Relaxed structures from a DFT study of WF6 adsorbed on bare TiN(100)

They can include metastable forms and reference structures, such as a clean host or a free molecule. Learned potentials proposed many of the starting structures, and made any amorphous part.

A slab (F6N52Ti52W), relaxed in r2SCAN+rVV10 with the first 52 atoms held:
111
Lattice="10.77 0 0 0 10.77 0 0 0 27" pbc="T T F"
N 0 0 5
Ti 2.071 0.414 5
N 4.142 0.828 5
Ti 6.213 1.243 5
N 8.285 1.657 5
Ti 10.356 2.071 5
N 1.657 2.485 5
Ti 3.728 2.9 5
N 5.799 3.314 5
Ti 7.87 3.728 5
N 9.941 4.142 5
Ti 1.243 4.557 5
N 3.314 4.971 5
Ti 5.385 5.385 5
N 7.456 5.799 5
Ti 9.527 6.213 5
N 0.828 6.628 5
Ti 2.9 7.042 5
N 4.971 7.456 5
Ti 7.042 7.87 5
N 9.113 8.285 5
Ti 0.414 8.699 5
N 2.485 9.113 5
Ti 4.557 9.527 5
N 6.628 9.941 5
Ti 8.699 10.356 5
Ti 0 0 7.112
N 2.071 0.414 7.112
Ti 4.142 0.828 7.112
N 6.213 1.243 7.112
Ti 8.285 1.657 7.112
N 10.356 2.071 7.112
Ti 1.657 2.485 7.112
N 3.728 2.9 7.112
Ti 5.799 3.314 7.112
N 7.87 3.728 7.112
Ti 9.941 4.142 7.112
N 1.243 4.557 7.112
Ti 3.314 4.971 7.112
N 5.385 5.385 7.112
Ti 7.456 5.799 7.112
N 9.527 6.213 7.112
Ti 0.828 6.628 7.112
N 2.9 7.042 7.112
Ti 4.971 7.456 7.112
N 7.042 7.87 7.112
Ti 9.113 8.285 7.112
N 0.414 8.699 7.112
Ti 2.485 9.113 7.112
N 4.557 9.527 7.112
Ti 6.628 9.941 7.112
N 8.699 10.356 7.112
N -0.001 0 9.234
Ti 2.072 0.408 9.216
N 4.148 0.833 9.235
Ti 6.226 1.27 9.222
Ti 10.334 2.08 9.209
N 1.656 2.486 9.234
Ti 3.743 2.898 9.216
Ti 1.216 4.557 9.222
N 3.309 4.97 9.239
Ti 5.407 5.371 9.207
Ti 9.511 6.186 9.233
N 0.824 6.625 9.241
Ti 2.904 7.051 9.214
N 4.973 7.454 9.234
Ti 7.047 7.851 9.225
N 9.115 8.284 9.241
Ti 0.42 8.691 9.214
N 2.485 9.113 9.232
Ti 4.551 9.535 9.215
N 6.629 9.942 9.24
Ti 8.696 10.373 9.216
N 8.282 1.663 9.268
N 5.806 3.319 9.272
N 9.944 4.136 9.261
N 7.452 5.802 9.254
Ti 7.89 3.752 9.374
Ti 4.146 0.813 11.227
Ti 1.684 2.475 11.218
Ti 3.302 4.985 11.223
Ti 0.828 6.636 11.233
Ti 4.953 7.467 11.22
Ti 9.121 8.301 11.231
Ti 2.484 9.113 11.229
Ti 6.62 9.934 11.228
Ti 0.016 10.768 11.22
N 6.202 1.227 11.332
N 10.383 2.036 11.276
N 5.345 5.396 11.279
N 9.549 6.252 11.322
N 2.072 0.407 11.369
Ti 8.296 1.57 11.355
N 3.724 2.897 11.374
Ti 5.711 3.303 11.361
N 7.895 3.771 11.419
Ti 10.011 4.126 11.394
N 1.273 4.562 11.352
Ti 7.431 5.869 11.368
N 2.899 7.047 11.37
N 7.029 7.903 11.354
N 0.42 8.698 11.365
N 4.551 9.529 11.37
N 8.703 10.351 11.373
F 8.233 1.99 13.341
F 6.151 3.388 13.347
F 10.084 3.582 13.388
W 8.114 4.051 13.444
F 6.934 5.689 13.366
F 9.103 5.542 14.082
F 7.891 3.647 15.279

A slab (F6N52Ti52W), relaxed in rev-vdW-DF2 with the first 52 atoms held:
111
Lattice="10.7851 0 0 0 10.7851 0 0 0 27.0378" pbc="T T F"
N 0 0 5.007
Ti 2.074 0.415 5.007
N 4.148 0.829 5.007
Ti 6.222 1.245 5.007
N 8.297 1.659 5.007
Ti 10.37 2.074 5.007
N 1.659 2.489 5.007
Ti 3.733 2.904 5.007
N 5.807 3.319 5.007
Ti 7.881 3.733 5.007
N 9.955 4.148 5.007
Ti 1.245 4.563 5.007
N 3.319 4.978 5.007
Ti 5.393 5.393 5.007
N 7.466 5.807 5.007
Ti 9.54 6.222 5.007
N 0.829 6.637 5.007
Ti 2.904 7.052 5.007
N 4.978 7.466 5.007
Ti 7.052 7.881 5.007
N 9.126 8.297 5.007
Ti 0.415 8.711 5.007
N 2.489 9.126 5.007
Ti 4.563 9.54 5.007
N 6.637 9.955 5.007
Ti 8.711 10.37 5.007
Ti 0 0 7.122
N 2.074 0.415 7.122
Ti 4.148 0.829 7.122
N 6.222 1.245 7.122
Ti 8.297 1.659 7.122
N 10.37 2.074 7.122
Ti 1.659 2.489 7.122
N 3.733 2.904 7.122
Ti 5.807 3.319 7.122
N 7.881 3.733 7.122
Ti 9.955 4.148 7.122
N 1.245 4.563 7.122
Ti 3.319 4.978 7.122
N 5.393 5.393 7.122
Ti 7.466 5.807 7.122
N 9.54 6.222 7.122
Ti 0.829 6.637 7.122
N 2.904 7.052 7.122
Ti 4.978 7.466 7.122
N 7.052 7.881 7.122
Ti 9.126 8.297 7.122
N 0.415 8.711 7.122
Ti 2.489 9.126 7.122
N 4.563 9.54 7.122
Ti 6.637 9.955 7.122
N 8.711 10.37 7.122
N -0.001 0 9.247
Ti 2.075 0.408 9.223
N 4.154 0.833 9.248
Ti 6.236 1.273 9.233
Ti 10.347 2.081 9.22
N 1.66 2.489 9.246
Ti 3.752 2.903 9.226
Ti 1.219 4.563 9.23
N 3.315 4.978 9.249
Ti 5.414 5.378 9.217
Ti 9.523 6.196 9.246
Ti 2.906 7.061 9.221
N 4.979 7.465 9.246
Ti 7.057 7.862 9.233
Ti 0.419 8.704 9.222
N 2.489 9.126 9.245
Ti 4.557 9.548 9.223
Ti 8.708 10.388 9.227
N 8.294 1.666 9.281
N 5.815 3.324 9.28
N 9.957 4.141 9.267
N 7.463 5.809 9.268
N 0.825 6.634 9.253
N 9.127 8.296 9.254
N 6.638 9.956 9.253
Ti 7.897 3.755 9.39
Ti 4.152 0.814 11.239
Ti 1.686 2.476 11.23
Ti 3.303 4.992 11.233
Ti 0.827 6.647 11.246
Ti 4.958 7.478 11.232
Ti 9.134 8.311 11.245
Ti 2.487 9.125 11.242
Ti 6.628 9.947 11.241
Ti 0.017 10.784 11.234
N 6.211 1.23 11.349
N 10.398 2.039 11.296
N 5.352 5.404 11.294
N 9.56 6.256 11.349
N 2.076 0.407 11.383
Ti 8.308 1.574 11.368
N 3.729 2.901 11.384
Ti 5.719 3.31 11.368
Ti 10.039 4.136 11.372
N 1.274 4.567 11.367
Ti 7.438 5.883 11.375
N 2.902 7.057 11.383
N 7.038 7.914 11.368
N 0.42 8.71 11.379
N 4.556 9.543 11.384
N 8.715 10.365 11.387
N 7.913 3.781 11.463
F 8.227 1.982 13.383
F 6.125 3.389 13.382
F 10.064 3.599 13.396
F 6.916 5.706 13.396
W 8.089 4.052 13.492
F 9.085 5.542 14.153
F 7.816 3.65 15.329

A slab (F6N52Ti52W), relaxed in vdW-DF2 with the first 52 atoms held:
111
Lattice="11.0371 0 0 0 11.0371 0 0 0 27.6696" pbc="T T F"
N 0 0 5.124
Ti 2.122 0.424 5.124
N 4.245 0.849 5.124
Ti 6.367 1.274 5.124
N 8.491 1.698 5.124
Ti 10.613 2.122 5.124
N 1.698 2.547 5.124
Ti 3.821 2.972 5.124
N 5.943 3.396 5.124
Ti 8.065 3.821 5.124
N 10.188 4.245 5.124
Ti 1.274 4.67 5.124
N 3.396 5.094 5.124
Ti 5.519 5.519 5.124
N 7.641 5.943 5.124
Ti 9.763 6.367 5.124
N 0.849 6.792 5.124
Ti 2.972 7.217 5.124
N 5.094 7.641 5.124
Ti 7.217 8.065 5.124
N 9.339 8.491 5.124
Ti 0.424 8.915 5.124
N 2.547 9.339 5.124
Ti 4.67 9.763 5.124
N 6.792 10.188 5.124
Ti 8.915 10.613 5.124
Ti 0 0 7.288
N 2.122 0.424 7.288
Ti 4.245 0.849 7.288
N 6.367 1.274 7.288
Ti 8.491 1.698 7.288
N 10.613 2.122 7.288
Ti 1.698 2.547 7.288
N 3.821 2.972 7.288
Ti 5.943 3.396 7.288
N 8.065 3.821 7.288
Ti 10.188 4.245 7.288
N 1.274 4.67 7.288
Ti 3.396 5.094 7.288
N 5.519 5.519 7.288
Ti 7.641 5.943 7.288
N 9.763 6.367 7.288
Ti 0.849 6.792 7.288
N 2.972 7.217 7.288
Ti 5.094 7.641 7.288
N 7.217 8.065 7.288
Ti 9.339 8.491 7.288
N 0.424 8.915 7.288
Ti 2.547 9.339 7.288
N 4.67 9.763 7.288
Ti 6.792 10.188 7.288
N 8.915 10.613 7.288
Ti 2.124 0.415 9.435
Ti 10.578 2.136 9.447
Ti 3.842 2.969 9.439
Ti 1.239 4.67 9.448
Ti 5.551 5.495 9.445
Ti 2.975 7.229 9.433
Ti 0.431 8.906 9.435
Ti 4.661 9.773 9.434
Ti 8.912 10.634 9.44
N -0.001 0.001 9.471
N 4.252 0.853 9.472
Ti 6.389 1.316 9.458
N 8.486 1.707 9.516
N 1.7 2.547 9.471
N 5.953 3.402 9.517
N 10.19 4.237 9.497
N 3.39 5.095 9.474
N 7.638 5.944 9.498
Ti 9.741 6.331 9.474
N 0.843 6.79 9.478
N 5.095 7.639 9.47
Ti 7.223 8.038 9.451
N 9.341 8.491 9.479
N 2.547 9.339 9.467
N 6.793 10.187 9.478
Ti 8.089 3.852 9.667
Ti 0.031 0.006 11.499
Ti 4.253 0.817 11.506
Ti 1.744 2.529 11.494
Ti 3.369 5.123 11.498
N 5.469 5.531 11.548
Ti 0.84 6.812 11.513
Ti 5.064 7.653 11.497
Ti 9.354 8.519 11.51
Ti 2.544 9.337 11.509
Ti 6.775 10.164 11.505
N 2.126 0.414 11.636
N 6.354 1.254 11.605
N 10.647 2.081 11.55
N 3.815 2.967 11.646
N 1.306 4.677 11.623
N 9.789 6.417 11.6
N 2.969 7.223 11.636
N 7.201 8.102 11.625
N 0.433 8.916 11.632
N 4.661 9.763 11.636
N 8.919 10.606 11.647
Ti 8.492 1.565 11.661
Ti 5.807 3.385 11.664
Ti 10.301 4.213 11.675
Ti 7.613 6.047 11.67
N 8.114 3.892 11.754
F 8.424 2.027 13.679
F 6.274 3.472 13.678
F 10.315 3.673 13.722
F 7.09 5.841 13.708
W 8.293 4.149 13.817
F 9.31 5.668 14.477
F 8.008 3.722 15.687
